Relaxed crystal structures

ThCu5Sn (Pnma), relaxed in r2SCAN+rVV10:
{"group": "Pnma", "cell": {"a": 8.259, "b": 5.039, "c": 10.519}, "sites": [["Th", "4c", 0.2497, 0.25, 0.0566], ["Cu", "4c", 0.0683, 0.25, 0.6069], ["Cu", "4c", 0.3216, 0.25, 0.7451], ["Cu", "4c", 0.4197, 0.25, 0.5184], ["Cu", "8d", 0.0726, 0.5016, 0.8131], ["Sn", "4c", 0.1352, 0.25, 0.3586]]}

ThCu2Sn2 (P4/nmm), relaxed in r2SCAN+rVV10:
{"group": "P4/nmm", "origin": 2, "cell": {"a": 4.419, "c": 10.503}, "sites": [["Th", "2c", 0.25, 0.25, 0.2397], ["Cu", "2a", 0.75, 0.25, 0], ["Cu", "2c", 0.25, 0.25, 0.6358], ["Sn", "2b", 0.75, 0.25, 0.5], ["Sn", "2c", 0.25, 0.25, 0.8722]]}

ThRhSn (P-62m), relaxed in r2SCAN+rVV10:
{"group": "P-62m", "cell": {"a": 7.514, "c": 4.105}, "sites": [["Th", "3f", 0.5862, 0, 0], ["Sn", "3g", 0.2491, 0, 0.5], ["Rh", "1a", 0, 0, 0], ["Rh", "2d", "1/3", "2/3", 0.5]]}

Th2SnN2 (I4/mmm), relaxed in r2SCAN+rVV10:
{"group": "I4/mmm", "cell": {"a": 4.025, "c": 14.182}, "sites": [["Th", "4e", 0, 0, 0.3321], ["Sn", "2a", 0, 0, 0], ["N", "4d", 0, 0.5, 0.25]]}

ThSnN (P4/nmm), relaxed in r2SCAN+rVV10:
{"group": "P4/nmm", "origin": 2, "cell": {"a": 4.08, "c": 8.252}, "sites": [["Th", "2c", 0.25, 0.25, 0.1379], ["Sn", "2c", 0.25, 0.25, 0.572], ["N", "2a", 0.75, 0.25, 0]]}

ThSn2N (P4/nmm), relaxed in r2SCAN+rVV10:
{"group": "P4/nmm", "origin": 2, "cell": {"a": 4.21, "c": 10.599}, "sites": [["Th", "2c", 0.25, 0.25, 0.1027], ["Sn", "2c", 0.25, 0.25, 0.6835], ["Sn", "2c", 0.25, 0.25, 0.4115], ["N", "2a", 0.75, 0.25, 0]]}

ThSn2N (P4/nmm), relaxed in r2SCAN:
{"group": "P4/nmm", "origin": 2, "cell": {"a": 4.229, "c": 10.654}, "sites": [["Th", "2c", 0.25, 0.25, 0.1018], ["Sn", "2c", 0.25, 0.25, 0.6821], ["Sn", "2c", 0.25, 0.25, 0.4108], ["N", "2a", 0.75, 0.25, 0]]}

ThSn3N (P4/nmm), relaxed in r2SCAN+rVV10:
{"group": "P4/nmm", "origin": 2, "cell": {"a": 4.042, "c": 15.221}, "sites": [["Th", "2c", 0.25, 0.25, 0.0761], ["Sn", "2c", 0.25, 0.25, 0.7748], ["Sn", "2c", 0.25, 0.25, 0.3193], ["Sn", "2c", 0.25, 0.25, 0.5783], ["N", "2a", 0.75, 0.25, 0]]}

Th2Sn5N2 (I4/mmm), relaxed in r2SCAN+rVV10:
{"group": "I4/mmm", "cell": {"a": 4.063, "c": 26.596}, "sites": [["Th", "4e", 0, 0, 0.2931], ["Sn", "2a", 0, 0, 0], ["Sn", "4e", 0, 0, 0.4326], ["Sn", "4e", 0, 0, 0.1196], ["N", "4d", 0, 0.5, 0.25]]}

ThNi2Sn2 (P4/nmm), relaxed in r2SCAN+rVV10:
{"group": "P4/nmm", "origin": 2, "cell": {"a": 4.401, "c": 10.045}, "sites": [["Th", "2c", 0.25, 0.25, 0.2334], ["Ni", "2a", 0.75, 0.25, 0], ["Ni", "2c", 0.25, 0.25, 0.6275], ["Sn", "2b", 0.75, 0.25, 0.5], ["Sn", "2c", 0.25, 0.25, 0.8746]]}

ThSn2N (Cmcm), relaxed in r2SCAN+rVV10:
{"group": "Cmcm", "cell": {"a": 4.113, "b": 23.42, "c": 4.025}, "sites": [["Th", "4c", 0, 0.2012, 0.25], ["Sn", "4c", 0, 0.0478, 0.25], ["Sn", "4c", 0, 0.4006, 0.25], ["N", "4c", 0, 0.7493, 0.25]]}

ThSn2N (P4/nmm), relaxed in r2SCAN+rVV10:
{"group": "P4/nmm", "origin": 2, "cell": {"a": 4.327, "c": 10.262}, "sites": [["Th", "2c", 0.25, 0.25, 0.1013], ["Sn", "2b", 0.75, 0.25, 0.5], ["Sn", "2c", 0.25, 0.25, 0.7122], ["N", "2a", 0.75, 0.25, 0]]}
